Relaxed structures from a DFT study of the etch step (*N)SiF3 + HCl(g) → *NH + SiClF3(g) (HCl breaking the last Si-N back bond; once the site has reacted with 2 HF) on β-Si3N4(0001) with 6.0 OH and 6.0 NH per nm²

They can include metastable forms, forms that only their symmetry keeps from distorting, and reference structures, such as a clean host or a free molecule. Many lattices were held, and may come from another functional. Learned potentials proposed many of the starting structures, and made any amorphous part.

A slab (1 Cl, 3 F, 38 H, 60 N, 8 O and 45 Si atoms), relaxed in r2SCAN+rVV10 with the first 60 atoms held:
155
Lattice="13.1581 0 0 -6.5791 11.3953 0 0 0 25" pbc="T T F"
H 10.907 0.976 6
H 6.859 1.361 6
H 1.971 1.461 6
H 4.328 4.775 6
H 0.28 5.159 6
H 8.55 5.26 6
H -2.251 8.573 6
H 6.859 8.958 6
H 1.971 9.058 6
H 4.546 1.866 6.36
H -0.657 2.727 6.36
H 9.269 3.005 6.359
H -2.033 5.664 6.36
H 5.922 6.525 6.36
H 2.689 6.803 6.359
H 4.546 9.463 6.36
H -0.657 10.323 6.36
H -3.89 10.602 6.359
N 8.772 0 7.197
Si 10.487 0.212 7.197
Si 7.731 1.379 7.197
Si 1.52 2.207 7.197
N -0.203 2.392 7.197
N 4.609 2.426 7.197
N 8.752 2.779 7.197
N 2.193 3.798 7.197
Si 3.908 4.011 7.197
Si 1.152 5.177 7.197
Si 8.099 6.006 7.197
N -1.97 6.225 7.197
N 6.376 6.191 7.197
N 2.173 6.577 7.197
N -4.386 7.597 7.197
Si -2.672 7.809 7.197
Si 7.731 8.975 7.197
Si 1.52 9.804 7.197
N -0.203 9.989 7.197
N 4.609 10.023 7.197
N -4.406 10.375 7.197
N 4.386 0 8.649
N 10.985 1.02 8.649
N 1.97 1.372 8.649
N 6.783 1.406 8.649
Si 5.059 1.591 8.649
Si -1.152 2.42 8.649
Si 9.251 3.586 8.649
N -2.193 3.799 8.649
N 4.406 4.818 8.649
N 0.203 5.205 8.649
N 8.549 5.171 8.649
Si -1.52 5.389 8.649
Si 5.427 6.218 8.649
Si 2.672 7.384 8.649
N 4.386 7.597 8.649
N -2.173 8.617 8.649
N 1.97 8.969 8.649
N 6.782 9.003 8.649
Si 5.059 9.188 8.649
Si -1.152 10.017 8.649
Si -3.908 11.183 8.649
N 8.766 0.008 10.117
Si 10.486 0.203 10.094
Si 7.736 1.399 10.095
Si 1.502 2.213 10.094
N -0.224 2.399 10.096
N 4.627 2.42 10.089
N 8.765 2.795 10.101
Si 3.915 3.998 10.109
Si 1.158 5.187 10.115
Si 8.082 6.004 10.097
N -1.944 6.204 10.108
N 6.354 6.186 10.101
N 2.179 6.594 10.097
N 8.776 7.586 10.117
Si -2.659 7.788 10.1
Si 7.746 8.979 10.094
Si 1.506 9.813 10.093
N -0.218 9.989 10.099
N 4.618 10.017 10.095
N -4.377 10.364 10.091
N 2.197 3.802 10.165
N 2.004 1.331 11.446
N 6.787 1.443 11.544
Si 5.059 1.578 11.542
N 8.52 5.175 11.549
N -2.158 8.585 11.55
N 1.962 8.997 11.548
N 6.806 9.017 11.544
N 10.973 1.002 11.55
Si -1.157 2.404 11.564
Si 9.25 3.612 11.56
N 4.402 4.802 11.578
N 0.239 5.173 11.583
Si -1.484 5.376 11.576
Si 5.405 6.226 11.559
Si 2.667 7.415 11.551
N 4.389 7.618 11.637
Si 5.09 9.197 11.555
Si -1.16 9.989 11.563
Si -3.9 11.173 11.555
N -2.189 3.796 11.667
N -2.178 11.378 11.66
H 2.02 1.908 12.279
N 4.492 2.424 12.928
N 2.18 6.536 12.903
Si 10.452 0.223 12.998
Si 7.712 1.378 13.004
N -0.176 2.372 12.962
N 8.747 2.746 12.967
Si 8.126 6.034 13.008
N -2.026 6.244 12.96
N 6.417 6.249 12.96
Si -2.69 7.829 13.022
Si 7.737 8.979 13.019
Si 1.529 9.82 12.999
N -0.17 10.009 12.979
N 4.565 10.053 12.961
N -4.439 10.363 12.958
N 8.749 0.015 13.144
Si 3.938 4.045 13.07
Si 1.148 5.209 13.081
N -4.386 7.611 13.138
H 0.212 1.455 13.163
H 4.015 1.77 13.543
H 9.526 2.657 13.619
N 2.264 3.945 13.574
H -2.465 5.621 13.64
H 6.123 6.981 13.614
H 4.14 9.407 13.628
H -0.482 10.744 13.615
H -0.699 2.658 13.782
H 2.577 6.875 13.778
H -3.853 10.504 13.775
H 5.566 5.178 14.005
H 8.429 4.242 14.222
H -0.589 5.926 14.192
H -1.293 8.981 14.231
O 10.932 1.105 14.311
O 6.734 1.336 14.315
H 5.995 1.966 14.252
O 4.722 4.76 14.324
O 8.619 5.192 14.316
O -2.207 8.666 14.333
O 2.093 8.932 14.254
O 6.76 8.903 14.325
H 6.062 9.574 14.305
O 0.16 5.328 14.361
F 2.283 1.471 14.63
Si 1.959 3.003 14.953
H 10.488 0.872 15.132
H 1.921 9.211 15.157
H 4.184 5.866 15.381
F 0.536 2.984 15.609
F 2.968 3.358 16.11
Cl 3.857 6.936 16.105

A slab (1 Cl, 3 F, 38 H, 60 N, 8 O and 45 Si atoms), relaxed in r2SCAN+rVV10 with the first 60 atoms held:
155
Lattice="13.1581 0 0 -6.5791 11.3953 0 0 0 25" pbc="T T F"
H 10.907 0.976 6
H 6.859 1.361 6
H 1.971 1.461 6
H 4.328 4.775 6
H 0.28 5.159 6
H 8.55 5.26 6
H -2.251 8.573 6
H 6.859 8.958 6
H 1.971 9.058 6
H 4.546 1.866 6.36
H -0.657 2.727 6.36
H 9.269 3.005 6.359
H -2.033 5.664 6.36
H 5.922 6.525 6.36
H 2.689 6.803 6.359
H 4.546 9.463 6.36
H -0.657 10.323 6.36
H -3.89 10.602 6.359
N 8.772 0 7.197
Si 10.487 0.212 7.197
Si 7.731 1.379 7.197
Si 1.52 2.207 7.197
N -0.203 2.392 7.197
N 4.609 2.426 7.197
N 8.752 2.779 7.197
N 2.193 3.798 7.197
Si 3.908 4.011 7.197
Si 1.152 5.177 7.197
Si 8.099 6.006 7.197
N -1.97 6.225 7.197
N 6.376 6.191 7.197
N 2.173 6.577 7.197
N -4.386 7.597 7.197
Si -2.672 7.809 7.197
Si 7.731 8.975 7.197
Si 1.52 9.804 7.197
N -0.203 9.989 7.197
N 4.609 10.023 7.197
N -4.406 10.375 7.197
N 4.386 0 8.649
N 10.985 1.02 8.649
N 1.97 1.372 8.649
N 6.783 1.406 8.649
Si 5.059 1.591 8.649
Si -1.152 2.42 8.649
Si 9.251 3.586 8.649
N -2.193 3.799 8.649
N 4.406 4.818 8.649
N 0.203 5.205 8.649
N 8.549 5.171 8.649
Si -1.52 5.389 8.649
Si 5.427 6.218 8.649
Si 2.672 7.384 8.649
N 4.386 7.597 8.649
N -2.173 8.617 8.649
N 1.97 8.969 8.649
N 6.782 9.003 8.649
Si 5.059 9.188 8.649
Si -1.152 10.017 8.649
Si -3.908 11.183 8.649
N 8.768 0.007 10.107
Si 10.489 0.197 10.095
Si 7.738 1.396 10.097
Si 1.501 2.211 10.096
N -0.222 2.4 10.099
N 4.629 2.419 10.094
N 8.764 2.795 10.1
Si 3.919 3.997 10.107
Si 1.165 5.191 10.104
Si 8.084 6.004 10.097
N -1.945 6.207 10.105
N 6.355 6.184 10.1
N 2.184 6.595 10.099
N -4.382 7.589 10.116
Si -2.661 7.792 10.1
Si 7.742 8.98 10.097
Si 1.502 9.817 10.091
N -0.221 9.991 10.099
N 4.617 10.008 10.097
N -4.386 10.373 10.096
N 2.198 3.801 10.173
N 10.984 0.99 11.541
N 2.013 1.343 11.462
N 6.794 1.436 11.548
Si 5.073 1.572 11.547
N 8.527 5.175 11.546
Si 2.672 7.437 11.543
N 1.945 8.993 11.54
N 6.808 9.016 11.549
Si -1.173 2.394 11.563
Si 9.247 3.605 11.563
N 4.395 4.807 11.573
N 0.243 5.202 11.575
Si -1.494 5.373 11.565
Si 5.414 6.222 11.561
N -2.156 8.583 11.552
Si 5.092 9.201 11.566
Si -1.155 9.989 11.57
Si -3.895 11.172 11.561
N -2.189 3.795 11.655
N 4.391 7.613 11.651
N -2.175 11.378 11.664
H 2.264 1.971 12.22
N 4.492 2.432 12.92
N 2.181 6.586 12.947
Si 10.456 0.23 13.02
Si 7.724 1.368 13.013
N -0.295 2.349 13.025
N 8.753 2.743 12.971
Si 1.16 5.227 13.045
Si 8.128 6.031 13.007
N -2.021 6.225 12.964
N 6.426 6.246 12.954
Si -2.682 7.816 13.022
Si 7.742 8.979 13.024
Si 1.537 9.821 13.014
N -0.166 9.993 12.979
N 4.568 10.056 12.964
N -4.434 10.368 12.969
N 8.756 0.006 13.12
H 0.525 1.769 13.115
Si 3.959 4.048 13.067
N -4.378 7.609 13.136
H 4.143 1.802 13.638
H 9.528 2.619 13.628
H -0.261 3.162 13.624
N 2.269 3.977 13.575
H -2.514 5.605 13.61
H 2.944 6.53 13.622
H 6.129 6.971 13.611
H 4.149 9.431 13.652
H -0.495 10.681 13.66
H -3.838 10.506 13.783
H 11.721 1.563 14.16
H 8.472 4.235 14.213
H 5.497 5.19 14.155
H -0.652 5.778 14.181
O 10.864 1.104 14.328
O 6.756 1.331 14.326
H 6.073 2.015 14.34
O 4.602 4.842 14.337
O 0.136 5.212 14.316
O 8.637 5.19 14.309
H 1.834 8.086 14.337
O -2.177 8.61 14.346
H -1.266 8.935 14.254
O 6.765 8.896 14.331
O 2.08 9.022 14.331
H 6.09 9.591 14.34
Si 2.115 3.616 15.237
F 3.309 2.638 15.629
F 0.825 2.786 15.597
Cl -2.488 11.034 15.908
F 2.212 4.829 16.225
H 4.021 0.823 16.393

A slab (3 F, 37 H, 60 N, 8 O and 45 Si atoms), relaxed in r2SCAN+rVV10 with the first 60 atoms held:
153
Lattice="13.1581 0 0 -6.5791 11.3953 0 0 0 25" pbc="T T F"
H 10.907 0.976 6
H 6.859 1.361 6
H 1.971 1.461 6
H 4.328 4.775 6
H 0.28 5.159 6
H 8.55 5.26 6
H -2.251 8.573 6
H 6.859 8.958 6
H 1.971 9.058 6
H 4.546 1.866 6.36
H -0.657 2.727 6.36
H 9.269 3.005 6.359
H -2.033 5.664 6.36
H 5.922 6.525 6.36
H 2.689 6.803 6.359
H 4.546 9.463 6.36
H -0.657 10.323 6.36
H -3.89 10.602 6.359
N 8.772 0 7.197
Si 10.487 0.212 7.197
Si 7.731 1.379 7.197
Si 1.52 2.207 7.197
N -0.203 2.392 7.197
N 4.609 2.426 7.197
N 8.752 2.779 7.197
N 2.193 3.798 7.197
Si 3.908 4.011 7.197
Si 1.152 5.177 7.197
Si 8.099 6.006 7.197
N -1.97 6.225 7.197
N 6.376 6.191 7.197
N 2.173 6.577 7.197
N -4.386 7.597 7.197
Si -2.672 7.809 7.197
Si 7.731 8.975 7.197
Si 1.52 9.804 7.197
N -0.203 9.989 7.197
N 4.609 10.023 7.197
N -4.406 10.375 7.197
N 4.386 0 8.649
N 10.985 1.02 8.649
N 1.97 1.372 8.649
N 6.783 1.406 8.649
Si 5.059 1.591 8.649
Si -1.152 2.42 8.649
Si 9.251 3.586 8.649
N -2.193 3.799 8.649
N 4.406 4.818 8.649
N 0.203 5.205 8.649
N 8.549 5.171 8.649
Si -1.52 5.389 8.649
Si 5.427 6.218 8.649
Si 2.672 7.384 8.649
N 4.386 7.597 8.649
N -2.173 8.617 8.649
N 1.97 8.969 8.649
N 6.782 9.003 8.649
Si 5.059 9.188 8.649
Si -1.152 10.017 8.649
Si -3.908 11.183 8.649
N 8.769 0.005 10.106
Si 10.489 0.197 10.094
Si 7.74 1.395 10.095
Si 1.499 2.21 10.096
N -0.224 2.401 10.1
N 4.628 2.419 10.092
N 8.765 2.796 10.101
Si 3.918 3.997 10.106
Si 1.163 5.19 10.108
Si 8.084 6.004 10.097
N -1.943 6.208 10.107
N 6.355 6.186 10.1
N 2.184 6.593 10.099
N -4.382 7.589 10.116
Si -2.66 7.792 10.101
Si 7.743 8.981 10.097
Si 1.504 9.815 10.091
N -0.22 9.99 10.098
N 4.617 10.008 10.097
N -4.385 10.373 10.095
N 2.197 3.8 10.173
N 10.98 0.993 11.54
N 2.01 1.34 11.463
N 6.796 1.432 11.543
Si 5.076 1.573 11.543
N 8.526 5.177 11.548
Si 2.673 7.43 11.545
N 1.946 8.987 11.539
N 6.807 9.022 11.549
Si -1.177 2.398 11.562
Si 9.244 3.606 11.567
N 4.394 4.81 11.569
N 0.244 5.202 11.582
Si -1.493 5.38 11.574
Si 5.414 6.222 11.561
N -2.156 8.585 11.551
Si 5.09 9.202 11.566
Si -1.153 9.989 11.567
Si -3.894 11.173 11.56
N -2.191 3.801 11.661
N 4.392 7.613 11.652
N -2.174 11.378 11.664
H 2.254 1.97 12.222
N 4.506 2.437 12.911
N 2.19 6.572 12.95
Si 10.454 0.232 13.019
Si 7.72 1.364 13.011
N -0.3 2.351 13.021
N 8.744 2.743 12.974
Si 8.127 6.033 13.008
N -2.015 6.241 12.975
N 6.425 6.243 12.955
Si -2.685 7.83 13.025
Si 7.738 8.98 13.023
Si 1.54 9.818 13.012
N -0.162 9.995 12.975
N 4.567 10.058 12.962
N -4.426 10.365 12.972
N 8.755 0.004 13.12
H 0.513 1.763 13.116
Si 3.959 4.046 13.06
Si 1.165 5.214 13.055
N -4.381 7.612 13.136
H 4.154 1.818 13.635
H 9.518 2.622 13.633
H -0.271 3.157 13.628
N 2.269 3.952 13.563
H -2.507 5.621 13.622
H 2.955 6.517 13.623
H 6.123 6.962 13.616
H -0.476 10.704 13.64
H 4.146 9.433 13.65
H -3.773 10.423 13.75
H 11.717 1.562 14.167
H 8.471 4.242 14.223
H 5.492 5.172 14.17
H -0.635 5.781 14.198
O 10.861 1.103 14.329
O 6.741 1.306 14.318
O 4.591 4.835 14.339
O 0.146 5.208 14.329
O 8.641 5.197 14.312
H 1.845 8.076 14.323
O -2.217 8.674 14.336
O 6.758 8.899 14.327
H -1.298 8.978 14.268
O 2.081 9.015 14.327
H 6.082 9.593 14.331
H 6.071 2.003 14.35
Si 2.127 3.484 15.202
F 3.266 2.415 15.493
F 0.793 2.715 15.537
F 2.286 4.634 16.253

A slab (38 H, 60 N, 8 O and 44 Si atoms), relaxed in r2SCAN+rVV10 with the first 60 atoms held:
150
Lattice="13.1581 0 0 -6.5791 11.3953 0 0 0 25" pbc="T T F"
H 10.907 0.976 6
H 6.859 1.361 6
H 1.971 1.461 6
H 4.328 4.775 6
H 0.28 5.159 6
H 8.55 5.26 6
H -2.251 8.573 6
H 6.859 8.958 6
H 1.971 9.058 6
H 4.546 1.866 6.36
H -0.657 2.727 6.36
H 9.269 3.005 6.359
H -2.033 5.664 6.36
H 5.922 6.525 6.36
H 2.689 6.803 6.359
H 4.546 9.463 6.36
H -0.657 10.323 6.36
H -3.89 10.602 6.359
N 8.772 0 7.197
Si 10.487 0.212 7.197
Si 7.731 1.379 7.197
Si 1.52 2.207 7.197
N -0.203 2.392 7.197
N 4.609 2.426 7.197
N 8.752 2.779 7.197
N 2.193 3.798 7.197
Si 3.908 4.011 7.197
Si 1.152 5.177 7.197
Si 8.099 6.006 7.197
N -1.97 6.225 7.197
N 6.376 6.191 7.197
N 2.173 6.577 7.197
N -4.386 7.597 7.197
Si -2.672 7.809 7.197
Si 7.731 8.975 7.197
Si 1.52 9.804 7.197
N -0.203 9.989 7.197
N 4.609 10.023 7.197
N -4.406 10.375 7.197
N 4.386 0 8.649
N 10.985 1.02 8.649
N 1.97 1.372 8.649
N 6.783 1.406 8.649
Si 5.059 1.591 8.649
Si -1.152 2.42 8.649
Si 9.251 3.586 8.649
N -2.193 3.799 8.649
N 4.406 4.818 8.649
N 0.203 5.205 8.649
N 8.549 5.171 8.649
Si -1.52 5.389 8.649
Si 5.427 6.218 8.649
Si 2.672 7.384 8.649
N 4.386 7.597 8.649
N -2.173 8.617 8.649
N 1.97 8.969 8.649
N 6.782 9.003 8.649
Si 5.059 9.188 8.649
Si -1.152 10.017 8.649
Si -3.908 11.183 8.649
N 8.771 0.003 10.11
Si 10.492 0.197 10.096
Si 7.742 1.394 10.095
Si 1.501 2.214 10.091
N -0.224 2.401 10.105
N 4.629 2.415 10.098
N 8.767 2.794 10.101
N 2.197 3.802 10.149
Si 3.917 3.996 10.104
Si 1.162 5.189 10.103
Si 8.085 6.005 10.097
N -1.956 6.207 10.103
N 6.357 6.189 10.099
N 2.186 6.591 10.098
N -4.384 7.591 10.118
Si -2.663 7.793 10.099
Si 7.742 8.982 10.097
Si 1.505 9.812 10.092
N -0.219 9.991 10.098
N 4.616 10.006 10.098
N -4.387 10.375 10.096
N 10.987 0.989 11.546
N 2.018 1.348 11.461
N 6.801 1.43 11.546
N 8.526 5.177 11.549
Si 2.671 7.42 11.548
N 1.947 8.981 11.54
N 6.805 9.022 11.549
Si 5.083 1.571 11.55
Si -1.176 2.399 11.57
Si 9.246 3.606 11.566
N 4.413 4.795 11.566
N 0.23 5.217 11.565
Si -1.497 5.385 11.569
Si 5.418 6.213 11.563
N -2.159 8.586 11.55
Si 5.087 9.193 11.565
Si -1.153 9.988 11.566
Si -3.894 11.177 11.559
N -2.19 3.801 11.666
N 4.391 7.603 11.655
N -2.173 11.379 11.671
H 2.272 2.011 12.192
Si 10.457 0.223 13.023
Si 7.731 1.358 13.011
N -0.301 2.33 13.048
N 4.544 2.424 12.953
N 8.754 2.736 12.972
Si 1.162 5.194 13.032
Si 8.125 6.03 13.011
N -2.012 6.242 12.975
N 6.422 6.234 12.962
N 2.181 6.565 12.956
Si -2.686 7.828 13.024
Si 7.738 8.979 13.022
Si 1.54 9.811 13.012
N -0.162 9.993 12.974
N 4.565 10.046 12.965
N -4.423 10.364 12.971
H 0.54 1.769 13.056
Si 3.949 4.032 13.051
N -4.382 7.61 13.141
N 2.18 11.391 13.126
N 2.253 3.894 13.304
H 4.119 1.783 13.617
H 9.529 2.618 13.629
H -0.206 3.177 13.597
H -2.501 5.622 13.624
H 2.956 6.474 13.614
H 6.119 6.954 13.621
H 4.126 9.42 13.642
H -0.47 10.707 13.635
H -3.749 10.395 13.733
H 11.728 1.565 14.125
H 2.012 3.333 14.115
H 8.472 4.237 14.22
H 5.424 5.167 14.216
H -0.608 5.71 14.216
O 10.877 1.096 14.326
O 6.748 1.318 14.317
H 6.046 1.986 14.261
O 0.165 5.125 14.323
O 8.641 5.191 14.312
H 1.869 8.048 14.267
O -2.221 8.681 14.333
O 6.757 8.907 14.326
H -1.299 8.98 14.259
O 2.074 8.995 14.322
H 6.059 9.581 14.295
O 4.517 4.836 14.35
